Relaxed structures: Au(001) on VN(110) (rock salt structure)

The metal film is strained to fit the substrate, and the learned potential PET-MAD placed it. DFT then relaxed the substrate's upper half and the film's two nearest planes, with the rest of the film rigid.

The substrate's slab alone (36 N and 36 V atoms), relaxed in r2SCAN+rVV10:
72
Lattice="-8.682 0 0 -2.894 -8.1855 0 0 0 27.2021" pbc="T T F"
N -10.124 -8.184 5.5
N -7.23 -8.184 5.5
N -4.336 -8.184 5.5
N -10.124 -4.091 5.5
N -7.23 -4.091 5.5
N -4.336 -4.091 5.5
V -10.125 -6.138 5.753
V -7.231 -6.138 5.753
V -4.337 -6.138 5.753
V -7.231 -2.046 5.753
V -4.337 -2.046 5.753
V -1.443 -2.046 5.753
V -8.674 -4.096 6.801
V -5.78 -4.096 6.801
V -2.886 -4.096 6.801
V -8.674 -0.004 6.801
V -5.78 -0.004 6.801
V -2.886 -0.004 6.801
N -8.679 -6.143 6.971
N -5.785 -6.143 6.971
N -2.891 -6.143 6.971
N -8.679 -2.05 6.971
N -5.785 -2.05 6.971
N -2.891 -2.05 6.971
V -10.129 -6.139 8.432
V -7.235 -6.139 8.432
V -4.341 -6.139 8.432
N -7.235 -4.093 8.432
N -4.341 -4.093 8.432
N -1.447 -4.093 8.432
V -7.235 -2.046 8.432
V -4.341 -2.046 8.432
V -1.447 -2.046 8.432
N -7.235 0 8.432
N -4.341 0 8.432
N -1.447 0 8.432
V -8.687 -3.969 9.803
V -5.785 -3.97 9.807
V -2.895 -3.967 9.802
V -8.683 -0.115 9.808
V -5.789 -0.113 9.812
V -2.896 -0.116 9.811
N -8.682 -6.137 9.856
N -5.787 -6.136 9.856
N -2.894 -6.137 9.856
N -8.684 -2.043 9.938
N -5.786 -2.043 9.938
N -2.895 -2.042 9.939
N -7.236 -4.071 11.308
N -4.341 -4.071 11.312
N -1.45 -4.072 11.312
N -7.236 -0.018 11.312
N -4.343 -0.017 11.314
N -1.447 -0.019 11.313
V -10.131 -6.137 11.404
V -7.234 -6.136 11.404
V -4.341 -6.138 11.405
V -7.23 -2.046 11.663
V -4.346 -2.043 11.672
V -1.446 -2.05 11.67
V -8.685 -8.037 12.534
V -5.789 -8.042 12.531
V -2.892 -8.043 12.535
V -8.681 -4.231 12.533
V -5.788 -4.235 12.535
V -2.898 -4.236 12.536
N -8.682 -6.135 12.831
N -5.788 -6.138 12.831
N -2.894 -6.139 12.832
N -8.683 -2.045 12.815
N -5.791 -2.045 12.816
N -2.897 -2.043 12.814

The strained film alone (36 Au atoms), relaxed in r2SCAN+rVV10:
36
Lattice="-8.682 0 0 -2.894 -8.1855 0 0 0 27.2021" pbc="T T F"
Au -7.743 -7.457 14.87
Au -6.755 -4.708 14.865
Au -5.795 -2.003 14.868
Au -10.544 -8.019 15.195
Au -4.928 -6.887 15.202
Au -9.56 -5.282 15.181
Au -3.949 -4.163 15.198
Au -8.627 -2.542 15.19
Au -2.971 -1.442 15.195
Au -2.898 -6.088 17.117
Au -1.931 -3.372 17.151
Au -0.975 -0.629 17.158
Au -6.436 -7.881 17.404
Au -9.012 -6.987 17.395
Au -5.459 -5.151 17.417
Au -8.035 -4.262 17.401
Au -4.493 -2.42 17.41
Au -7.084 -1.537 17.397
Au -10.779 -7.908 19.49
Au -4.669 -6.999 19.49
Au -7.242 -6.089 19.49
Au -9.814 -5.18 19.49
Au -3.705 -4.27 19.49
Au -6.277 -3.361 19.49
Au -8.85 -2.451 19.49
Au -2.74 -1.542 19.49
Au -5.313 -0.632 19.49
Au -6.438 -7.908 21.54
Au -9.011 -6.999 21.54
Au -2.901 -6.089 21.54
Au -5.473 -5.18 21.54
Au -8.046 -4.27 21.54
Au -1.936 -3.361 21.54
Au -4.509 -2.451 21.54
Au -7.081 -1.542 21.54
Au -0.972 -0.632 21.54

The substrate's slab alone (36 N and 36 V atoms), relaxed in r2SCAN+rVV10:
72
Lattice="-8.682 0 0 -2.894 -8.1855 0 0 0 27.2021" pbc="T T F"
N -10.124 -8.184 5.5
N -7.23 -8.184 5.5
N -4.336 -8.184 5.5
N -10.124 -4.091 5.5
N -7.23 -4.091 5.5
N -4.336 -4.091 5.5
V -10.125 -6.138 5.753
V -7.231 -6.138 5.753
V -4.337 -6.138 5.753
V -7.231 -2.046 5.753
V -4.337 -2.046 5.753
V -1.443 -2.046 5.753
V -8.674 -4.096 6.801
V -5.78 -4.096 6.801
V -2.886 -4.096 6.801
V -8.674 -0.004 6.801
V -5.78 -0.004 6.801
V -2.886 -0.004 6.801
N -8.679 -6.143 6.971
N -5.785 -6.143 6.971
N -2.891 -6.143 6.971
N -8.679 -2.05 6.971
N -5.785 -2.05 6.971
N -2.891 -2.05 6.971
V -10.129 -6.139 8.432
V -7.235 -6.139 8.432
V -4.341 -6.139 8.432
N -7.235 -4.093 8.432
N -4.341 -4.093 8.432
N -1.447 -4.093 8.432
V -7.235 -2.046 8.432
V -4.341 -2.046 8.432
V -1.447 -2.046 8.432
N -7.235 0 8.432
N -4.341 0 8.432
N -1.447 0 8.432
V -8.681 -4.099 9.809
V -5.787 -4.099 9.809
V -2.893 -4.099 9.809
V -8.681 -0.007 9.809
V -5.787 -0.007 9.809
V -2.893 -0.007 9.809
N -8.683 -6.144 9.898
N -5.789 -6.144 9.898
N -2.895 -6.144 9.898
N -8.683 -2.051 9.898
N -5.789 -2.051 9.898
N -2.895 -2.051 9.898
N -7.237 -4.097 11.313
N -4.343 -4.097 11.313
N -1.449 -4.097 11.313
N -7.237 -0.004 11.313
N -4.343 -0.004 11.313
N -1.449 -0.004 11.313
V -10.133 -6.143 11.511
V -7.239 -6.143 11.511
V -4.345 -6.143 11.511
V -7.239 -2.05 11.511
V -4.345 -2.05 11.511
V -1.451 -2.05 11.511
V -8.685 -4.096 12.537
V -5.791 -4.096 12.537
V -2.897 -4.096 12.537
V -5.791 -0.003 12.537
V -2.897 -0.003 12.537
V -0.003 -0.003 12.537
N -8.685 -6.142 12.807
N -5.791 -6.142 12.807
N -2.897 -6.142 12.807
N -8.685 -2.049 12.807
N -5.791 -2.049 12.807
N -2.897 -2.049 12.807

The strained film alone (36 Au atoms), relaxed in r2SCAN+rVV10:
36
Lattice="-8.682 0 0 -2.894 -8.1855 0 0 0 27.2021" pbc="T T F"
Au -4.461 -8.059 14.811
Au -7.033 -7.15 14.811
Au -9.606 -6.24 14.811
Au -3.496 -5.331 14.811
Au -6.069 -4.421 14.811
Au -8.641 -3.512 14.811
Au -2.531 -2.602 14.811
Au -5.104 -1.693 14.811
Au -7.676 -0.783 14.811
Au -8.801 -8.057 16.953
Au -2.692 -7.147 16.953
Au -5.264 -6.238 16.953
Au -7.837 -5.329 16.953
Au -1.727 -4.419 16.953
Au -4.3 -3.51 16.953
Au -6.872 -2.6 16.953
Au -0.763 -1.691 16.953
Au -3.335 -0.781 16.953
Au -4.458 -8.053 19.113
Au -7.03 -7.143 19.113
Au -9.603 -6.234 19.113
Au -3.493 -5.324 19.113
Au -6.066 -4.415 19.113
Au -8.638 -3.505 19.113
Au -2.529 -2.596 19.113
Au -5.101 -1.686 19.113
Au -7.673 -0.777 19.113
Au -8.799 -8.053 21.163
Au -2.689 -7.143 21.163
Au -5.262 -6.234 21.163
Au -7.834 -5.324 21.163
Au -1.725 -4.415 21.163
Au -4.297 -3.505 21.163
Au -6.87 -2.596 21.163
Au -0.76 -1.686 21.163
Au -3.332 -0.777 21.163
